Relaxed surfaces of MgO (F-43m)

Miller indices refer to the conventional cell with roughly a = 4.6 Å. A slab's termination, or an adsorbate's site, needn't be the most stable one. Unless it was free, the lattice is the bulk crystal's, which may come from another functional.

A (110) slab (10 Mg and 10 O atoms), relaxed in r2SCAN:
20
Lattice="3.2275 0 0 0 4.5644 0 0 0 28.8439" pbc="T T F"
O 1.614 1.072 7.217
Mg 0 0.134 7.316
Mg 1.614 2.279 8.744
O 0 3.407 8.77
O 1.614 1.136 10.384
Mg 0 4.558 10.396
Mg 1.614 2.274 11.997
O 0 3.415 12.002
O 1.614 1.133 13.613
Mg 0 4.555 13.616
Mg 1.614 2.273 15.228
O 0 3.415 15.231
O 1.614 1.132 16.842
Mg 0 4.556 16.846
Mg 1.614 2.276 18.448
O 0 3.419 18.46
O 1.614 1.124 20.074
Mg 0 4.562 20.1
Mg 1.614 2.417 21.528
O 0 3.354 21.627

A (331) slab (15 Mg and 15 O atoms), relaxed in r2SCAN with the first 12 atoms held:
30
Lattice="3.2275 0 0 1.6138 7.0342 0 0 0 29.2418" pbc="T T F"
Mg 1.614 3.332 11.61
O 0 0 12.396
Mg 3.228 5.924 12.658
O 1.614 2.592 13.443
Mg 3.228 1.481 13.705
O 3.228 5.183 14.49
Mg 1.614 4.072 14.752
O 3.228 0.74 15.537
Mg 3.228 6.664 15.799
O 1.614 3.332 16.584
Mg 3.228 2.221 16.846
O 3.228 5.924 17.631
O 1.614 0.933 7.311
Mg 3.228 0.054 7.584
Mg 1.614 2.581 8.367
O 3.228 3.627 8.375
O 1.614 6.233 9.33
Mg 3.228 5.132 9.553
O 1.614 1.844 10.328
Mg 3.228 0.754 10.546
O 3.228 4.431 11.43
Mg 1.614 4.815 17.829
O 3.228 1.485 18.704
Mg 1.614 0.39 18.894
O 1.614 4.106 19.715
Mg 3.228 2.993 19.984
O 3.228 6.657 20.833
Mg 1.614 5.608 20.894
O 3.228 2.196 21.753
Mg 1.614 1.272 21.938
